Relaxed crystal structures

Lu2V2O7 (P-1), relaxed in r2SCAN+U:
{"group": "P-1", "cell": {"a": 5.673, "b": 7.189, "c": 8.065, "alpha": 84.21, "beta": 81.1, "gamma": 71.03}, "sites": [["Lu", "2i", 0.1786, 0.3498, 0.345], ["Lu", "2i", 0.1996, 0.8406, 0.8434], ["V", "2i", 0.236, 0.8329, 0.4402], ["V", "2i", 0.2772, 0.3117, 0.9044], ["O", "2i", 0.0542, 0.0839, 0.3503], ["O", "2i", 0.0956, 0.6397, 0.4251], ["O", "2i", 0.1088, 0.1395, 0.9337], ["O", "2i", 0.1136, 0.5557, 0.8393], ["O", "2i", 0.4201, 0.3035, 0.0842], ["O", "2i", 0.4471, 0.7982, 0.6034], ["O", "2i", 0.4887, 0.7718, 0.2494]]}

Sc2V2O7 (Fd-3m), relaxed in r2SCAN+U:
{"group": "Fd-3m", "origin": 2, "cell": {"a": 9.694}, "sites": [["Sc", "16c", 0, 0, 0], ["V", "16d", 0.5, 0.5, 0.5], ["O", "8a", 0.125, 0.125, 0.125], ["O", "48f", 0.4128, 0.125, 0.125]]}

In2V2O7 (Cm), relaxed in HSEsol:
{"group": "Cm", "cell": {"a": 6.294, "b": 9.042, "c": 5.09, "beta": 100.24}, "sites": [["In", "4b", 0, 0.1873, 0], ["V", "2a", 0.2478, 0, 0.6018], ["V", "2a", 0.7503, 0, 0.3941], ["O", "2a", 0.0722, 0, 0.2774], ["O", "2a", 0.4993, 0, 0.5001], ["O", "2a", 0.9287, 0, 0.7254], ["O", "4b", 0.2316, 0.3312, 0.2158], ["O", "4b", 0.2725, 0.1639, 0.8025]]}

HfV2O6 (Pbcn), relaxed in HSEsol:
{"group": "Pbcn", "cell": {"a": 13.848, "b": 5.191, "c": 4.949}, "sites": [["Hf", "4c", 0, 0.2767, 0.25], ["V", "8d", 0.3307, 0.3234, 0.1848], ["O", "8d", 0.0873, 0.0667, -0.0419], ["O", "8d", 0.4186, 0.0832, 0.0695], ["O", "8d", 0.7631, 0.1433, 0.1799]]}
